Relaxed structures: InAs0.4375P0.5625/In0.75Ga0.25As on InAs0.4375P0.5625(110)

Each layer is strained to the substrate's lattice, and an alloy is one quasirandom cell.

Bulk In0.75Ga0.25As, strained in its (110) plane (16 As, 4 Ga and 12 In atoms), relaxed in r2SCAN+rVV10:
32
Lattice="8.4471 0 0 0 11.946 0 0 0 8.463" pbc="T T T"
In 0.018 6.002 1.036
In 4.207 5.998 1.037
As 2.114 10.304 0.953
In 0.023 11.909 1.039
In 4.203 11.911 1.042
As 2.122 4.449 1.06
As 6.326 4.479 1.054
As 6.337 10.393 1.06
As 0.007 1.49 3.18
In 2.131 3.007 3.235
In 6.311 3.014 3.239
In 2.13 8.937 3.221
In 6.317 8.935 3.233
As 4.209 1.4 3.284
As 0.001 7.409 3.277
As 4.223 7.379 3.269
As 2.112 4.65 5.29
As 6.335 4.681 5.307
Ga 0.021 6.018 5.305
Ga 4.204 6.01 5.306
As 6.236 10.542 5.292
In 0.019 11.924 5.307
Ga 4.203 11.924 5.311
As 2.207 10.452 5.382
As 4.223 1.43 7.3
In 2.133 3.015 7.346
As 0.097 7.495 7.295
As 4.131 7.465 7.307
Ga 2.133 8.931 7.343
As 8.446 1.52 7.398
In 6.313 3.021 7.351
In 6.32 8.934 7.35

A superlattice of the two layers (46 As, 8 Ga, 56 In and 18 P atoms), relaxed in r2SCAN:
128
Lattice="8.4471 0 0 0 11.946 0 0 0 33.8167" pbc="T T T"
As 2.128 10.349 0.903
In 4.205 0.025 1.04
In 4.253 5.981 1.015
In 8.42 5.965 0.991
In 0.026 11.927 1.026
As 2.126 4.466 1.089
P 6.323 4.497 1.05
As 6.327 10.437 1.066
In 6.299 3.012 3.147
In 2.11 8.93 3.117
P 4.238 1.478 3.164
As 8.439 1.477 3.183
In 2.155 2.958 3.234
As 4.243 7.428 3.197
As 8.431 7.415 3.18
In 6.341 8.984 3.24
In 4.27 0.013 5.28
P 2.12 4.439 5.309
P 6.331 4.428 5.286
In 4.229 5.889 5.326
In 8.445 5.88 5.315
As 2.121 10.44 5.262
P 6.328 10.446 5.32
In 8.403 11.923 5.335
In 6.33 8.893 7.347
P 4.237 1.489 7.372
P 8.436 1.497 7.379
In 2.116 2.918 7.352
In 6.333 2.958 7.378
P 4.24 7.415 7.37
P 8.433 7.414 7.366
In 2.119 8.849 7.357
In 0.001 0.018 9.452
In 4.226 0.056 9.491
As 2.118 4.446 9.484
P 6.329 4.441 9.466
In 4.272 5.946 9.451
In 8.399 5.937 9.455
As 2.123 10.43 9.46
As 6.327 10.433 9.48
P 4.241 1.492 11.623
As 8.434 1.494 11.622
In 6.296 3.021 11.597
As 4.241 7.407 11.633
As 8.43 7.406 11.634
In 2.112 8.926 11.605
In 2.155 2.973 11.658
In 6.335 8.977 11.66
In 4.267 0.011 13.726
P 2.12 4.442 13.744
P 6.327 4.439 13.729
As 2.121 10.44 13.74
P 6.324 10.441 13.741
In 4.225 5.899 13.789
In 8.446 5.883 13.782
In 8.402 11.914 13.758
P 4.229 1.472 15.827
P 8.439 1.476 15.809
In 2.112 2.91 15.777
In 6.333 2.926 15.787
P 4.232 7.44 15.828
P 8.435 7.428 15.83
In 2.11 8.867 15.839
In 6.333 8.902 15.779
In 4.223 0.028 17.946
In 8.444 0.031 17.909
As 6.329 4.443 17.929
As 2.113 4.455 17.898
In 4.226 5.985 17.919
In 8.44 5.994 17.949
As 6.335 10.422 17.92
As 2.108 10.422 17.969
As 0.001 1.531 20.068
In 2.129 3.049 20.106
As 4.219 7.391 20.144
In 6.311 8.961 20.1
As 4.211 1.442 20.195
In 6.309 3.046 20.153
As 8.446 7.433 20.168
In 2.13 8.966 20.158
In 0.016 0.002 22.185
Ga 4.202 0.007 22.211
As 2.11 4.68 22.174
As 6.334 4.717 22.21
Ga 4.202 6.043 22.196
Ga 0.02 6.054 22.201
As 6.233 10.562 22.17
As 2.206 10.479 22.306
As 4.224 1.459 24.197
In 2.13 3.04 24.231
In 6.313 3.05 24.248
As 0.098 7.523 24.194
As 4.131 7.493 24.2
In 6.321 8.962 24.238
As 8.443 1.543 24.281
Ga 2.135 8.958 24.256
As 2.115 10.338 26.318
As 2.122 4.471 26.413
As 6.326 4.499 26.421
In 0.018 6.023 26.391
In 4.208 6.019 26.389
As 6.337 10.421 26.413
In 0.022 11.939 26.391
In 4.206 11.941 26.402
As 0.007 1.512 28.538
As 4.209 1.427 28.642
In 2.129 3.033 28.595
In 6.313 3.037 28.611
As 0.001 7.439 28.623
As 4.221 7.408 28.615
In 2.129 8.968 28.576
In 6.317 8.964 28.588
As 2.11 4.677 30.649
Ga 4.205 6.035 30.647
Ga 0.018 6.05 30.647
In 0.015 0.01 30.672
Ga 4.206 0.009 30.67
As 6.336 4.706 30.676
As 2.206 10.48 30.736
As 6.236 10.564 30.656
As 4.231 1.476 32.649
As 0.092 7.511 32.642
In 2.134 3.047 32.714
As 4.137 7.472 32.653
Ga 2.141 8.944 32.682
In 6.316 8.956 32.717
As 8.438 1.565 32.759
In 6.311 3.081 32.751
